Relaxed structures from a DFT study of F on O's site next to Si on Zr's site in ZrO2 (P21/c); at a 4-fold site of O

They can include metastable forms, forms that only their symmetry keeps from distorting, and reference structures, such as a clean host or a free molecule. Many lattices were held, and may come from another functional. Learned potentials proposed many of the starting structures, and made any amorphous part.

A supercell with the defect (1 F, 47 O, 1 Si and 23 Zr atoms, charge -1), relaxed in HSE06:
72
Lattice="-6.0151 5.2249 5.2704 -6.0151 -5.2249 5.2704 3.43 0 10.5114" pbc="T T T"
O -3.46 0.908 3.399
Zr -1.756 -0.237 3.729
Zr -4.687 -2.856 4.186
Zr -4.711 2.389 4.192
O -2.975 -1.728 4.477
O -1.063 1.247 5.139
O -5.569 4.094 5.194
O -5.768 -1.35 5.426
O -0.665 -1.295 5.465
O -3.925 -3.553 6.043
O -3.868 1.705 6.056
Zr -2.239 -2.413 6.363
Zr -2.179 2.824 6.371
Zr -5.075 0.221 6.744
Zr 0.052 0.218 6.814
O -3.42 -0.897 7.099
O -6.685 -3.886 7.774
O -1.514 1.343 7.766
F -6.626 1.197 7.915
O -6.23 -1.353 8.041
O -1.114 -1.33 8.043
O -6.076 4.035 8.239
O -4.333 0.975 8.648
O -4.287 -4.265 8.651
O -9.496 0.872 8.705
O 0.818 0.916 8.684
Zr -2.665 -0.187 9.007
Zr 2.568 -0.229 9.005
Zr -7.814 -0.275 9.052
Zr -5.528 -2.861 9.41
Zr -5.516 2.469 9.472
O -8.92 -1.785 9.721
O -3.855 -1.68 9.743
O -3.817 3.56 9.784
O -7.102 1.271 10.404
O -1.963 1.311 10.382
O -1.545 -1.221 10.646
O -6.636 -1.268 10.678
O -4.757 -3.53 11.315
O -4.762 1.731 11.326
O 0.349 1.76 11.32
Zr -3.061 -2.38 11.623
Zr -3.028 2.861 11.629
Zr -11.178 0.133 12.049
Zr -5.955 0.235 12.054
Zr -0.837 0.258 12.059
O 0.864 -0.884 12.326
O -9.4 -0.92 12.374
O -4.262 -0.891 12.356
O -4.29 4.279 12.432
O -2.388 -3.892 13.036
O -7.528 1.344 13.023
O -2.399 1.357 13.009
O -1.906 3.88 13.192
O -7.063 -1.334 13.283
O -1.935 -1.348 13.284
O -5.205 0.929 13.981
Zr -8.643 -0.203 14.243
Zr -3.479 -0.234 14.266
Zr -6.383 -2.822 14.686
Zr -6.451 2.413 14.662
O -4.682 -1.706 15.002
O -4.754 3.582 15.107
O -2.633 1.092 15.574
O -8.009 1.291 15.636
O -2.878 -3.93 15.673
O -7.487 -1.231 15.893
O -5.825 1.914 16.625
Si -4.429 2.983 16.769
Zr -3.913 -2.399 16.904
Zr -6.823 0.236 17.32
O -5.08 -0.818 17.595

A supercell with the defect (1 F, 47 O, 1 Si and 23 Zr atoms, charge -1), relaxed in PBEsol:
72
Lattice="-6.0151 5.2249 5.2704 -6.0151 -5.2249 5.2704 3.43 0 10.5114" pbc="T T T"
O -3.466 0.889 3.415
Zr -1.749 -0.242 3.733
Zr -4.694 -2.862 4.181
Zr -4.719 2.38 4.186
O -2.968 -1.746 4.461
O -1.072 1.248 5.147
O -5.594 4.071 5.213
O -5.763 -1.339 5.414
O -0.657 -1.29 5.454
O -3.936 -3.538 6.059
O -3.879 1.718 6.068
Zr -2.235 -2.408 6.362
Zr -2.174 2.831 6.371
Zr -5.088 0.226 6.745
Zr 0.048 0.224 6.811
O -3.417 -0.883 7.081
O -6.695 -3.879 7.784
O -1.525 1.344 7.773
F -6.651 1.229 7.901
O -6.219 -1.346 8.032
O -1.106 -1.333 8.029
O -6.078 4.016 8.219
O -4.3 -4.285 8.668
O -9.502 0.861 8.718
O 0.813 0.903 8.697
O -4.348 0.953 8.661
Zr -2.658 -0.193 9.001
Zr 2.574 -0.234 9
Zr -7.809 -0.278 9.052
Zr -5.535 -2.861 9.41
Zr -5.522 2.46 9.471
O -8.922 -1.793 9.71
O -3.845 -1.695 9.727
O -3.807 3.539 9.764
O -7.11 1.268 10.408
O -1.973 1.305 10.389
O -1.529 -1.225 10.636
O -6.625 -1.268 10.669
O -4.766 -3.511 11.329
O -4.77 1.748 11.344
O 0.34 1.776 11.337
Zr -3.055 -2.374 11.624
Zr -3.019 2.863 11.63
Zr -11.188 0.143 12.047
Zr -5.962 0.238 12.053
Zr -0.841 0.255 12.055
O -4.254 -0.876 12.343
O 0.889 -0.867 12.31
O -9.397 -0.904 12.357
O -4.275 4.301 12.407
O -2.396 -3.886 13.041
O -7.541 1.343 13.027
O -2.405 1.356 13.017
O -1.891 3.879 13.193
O -7.056 -1.337 13.275
O -1.922 -1.347 13.275
O -5.214 0.913 13.991
Zr -8.64 -0.21 14.242
Zr -3.474 -0.237 14.268
Zr -6.389 -2.828 14.686
Zr -6.461 2.402 14.66
O -4.677 -1.719 14.988
O -4.742 3.561 15.076
O -2.672 1.119 15.595
O -8.021 1.287 15.645
O -2.888 -3.933 15.679
O -7.478 -1.23 15.886
O -5.815 1.913 16.633
Si -4.402 2.988 16.75
Zr -3.911 -2.392 16.906
Zr -6.828 0.242 17.316
O -5.072 -0.805 17.583

A supercell with the defect (1 F, 47 O, 1 Si and 23 Zr atoms, charge -1), relaxed in RPBE:
72
Lattice="-6.0151 5.2249 5.2704 -6.0151 -5.2249 5.2704 3.43 0 10.5114" pbc="T T T"
O -3.49 0.852 3.45
Zr -1.752 -0.246 3.729
Zr -4.696 -2.858 4.179
Zr -4.728 2.381 4.188
O -2.948 -1.78 4.427
O -1.087 1.241 5.15
O -5.582 4.07 5.213
O -5.751 -1.332 5.407
O -0.648 -1.29 5.448
O -3.958 -3.513 6.088
O -3.905 1.749 6.098
Zr -2.239 -2.413 6.365
Zr -2.176 2.825 6.366
Zr -5.099 0.229 6.747
Zr 0.042 0.219 6.811
O -3.4 -0.854 7.048
O -6.708 -3.876 7.79
O -1.543 1.347 7.777
F -6.681 1.255 7.894
O -6.204 -1.342 8.026
O -1.093 -1.335 8.026
O -6.07 4.003 8.203
O -4.313 -4.308 8.698
O -9.525 0.831 8.745
O -4.374 0.924 8.691
O 0.79 0.87 8.729
Zr -2.661 -0.191 9.002
Zr 2.575 -0.231 8.996
Zr -7.811 -0.275 9.05
Zr -5.538 -2.858 9.41
Zr -5.526 2.463 9.47
O -8.903 -1.825 9.67
O -3.827 -1.721 9.699
O -3.786 3.509 9.731
O -7.126 1.261 10.413
O -1.986 1.3 10.395
O -1.514 -1.225 10.632
O -6.612 -1.269 10.66
O -4.786 -3.486 11.36
O -4.788 1.772 11.371
O 0.318 1.809 11.373
Zr -3.055 -2.378 11.627
Zr -3.017 2.858 11.627
Zr -11.192 0.135 12.047
Zr -5.964 0.234 12.051
Zr -0.838 0.247 12.058
O -9.375 -0.875 12.323
O -4.235 -0.848 12.315
O 0.918 -0.839 12.273
O -4.259 4.325 12.376
O -2.411 -3.884 13.043
O -7.553 1.346 13.033
O -2.421 1.357 13.026
O -1.876 3.875 13.187
O -7.04 -1.343 13.266
O -1.907 -1.348 13.271
O -5.232 0.888 14.02
Zr -8.634 -0.207 14.24
Zr -3.476 -0.228 14.272
Zr -6.392 -2.828 14.685
Zr -6.457 2.407 14.665
O -4.658 -1.751 14.955
O -4.717 3.531 15.051
O -2.708 1.137 15.612
O -2.903 -3.939 15.684
O -8.026 1.284 15.654
O -7.462 -1.227 15.878
O -5.81 1.932 16.661
Si -4.382 2.987 16.743
Zr -3.912 -2.395 16.906
Zr -6.821 0.242 17.31
O -5.043 -0.767 17.544

A supercell with the defect (1 F, 47 O, 1 Si and 23 Zr atoms, charge -1), relaxed in r2SCAN:
72
Lattice="-6.0151 5.2249 5.2704 -6.0151 -5.2249 5.2704 3.43 0 10.5114" pbc="T T T"
O -3.472 0.885 3.418
Zr -1.753 -0.239 3.733
Zr -4.694 -2.856 4.18
Zr -4.716 2.386 4.19
O -2.967 -1.747 4.455
O -1.073 1.246 5.148
O -5.573 4.082 5.203
O -5.759 -1.345 5.414
O -0.658 -1.293 5.454
O -3.938 -3.537 6.061
O -3.881 1.723 6.074
Zr -2.238 -2.415 6.364
Zr -2.175 2.822 6.37
Zr -5.089 0.223 6.746
Zr 0.049 0.216 6.811
O -3.409 -0.878 7.074
O -6.698 -3.879 7.785
O -1.524 1.344 7.774
F -6.642 1.22 7.916
O -6.214 -1.344 8.029
O -1.103 -1.332 8.031
O -6.072 4.024 8.221
O -4.302 -4.286 8.673
O -9.507 0.857 8.722
O 0.805 0.892 8.707
O -4.346 0.955 8.668
Zr -2.66 -0.186 9.003
Zr 2.571 -0.232 9.004
Zr -7.811 -0.271 9.051
Zr -5.534 -2.855 9.409
Zr -5.523 2.466 9.467
O -8.912 -1.802 9.696
O -3.843 -1.696 9.722
O -3.806 3.54 9.763
O -7.114 1.267 10.41
O -1.975 1.308 10.392
O -1.531 -1.223 10.634
O -6.623 -1.269 10.666
O -4.766 -3.514 11.334
O -4.773 1.746 11.346
O 0.336 1.781 11.343
Zr -3.056 -2.381 11.625
Zr -3.023 2.854 11.629
Zr -11.185 0.135 12.048
Zr -5.961 0.232 12.052
Zr -0.84 0.253 12.054
O -9.388 -0.898 12.349
O -4.251 -0.874 12.338
O 0.885 -0.869 12.301
O -4.277 4.295 12.412
O -2.4 -3.891 13.042
O -7.54 1.344 13.03
O -2.41 1.355 13.02
O -1.89 3.877 13.187
O -7.053 -1.337 13.272
O -1.921 -1.348 13.272
O -5.217 0.91 14.003
Zr -8.64 -0.205 14.243
Zr -3.476 -0.232 14.269
Zr -6.387 -2.822 14.683
Zr -6.456 2.412 14.659
O -4.673 -1.726 14.98
O -4.736 3.557 15.094
O -2.663 1.11 15.594
O -8.015 1.288 15.643
O -2.89 -3.935 15.68
O -7.476 -1.231 15.884
O -5.83 1.933 16.648
Si -4.431 2.985 16.763
Zr -3.911 -2.397 16.905
Zr -6.826 0.236 17.313
O -5.059 -0.786 17.567
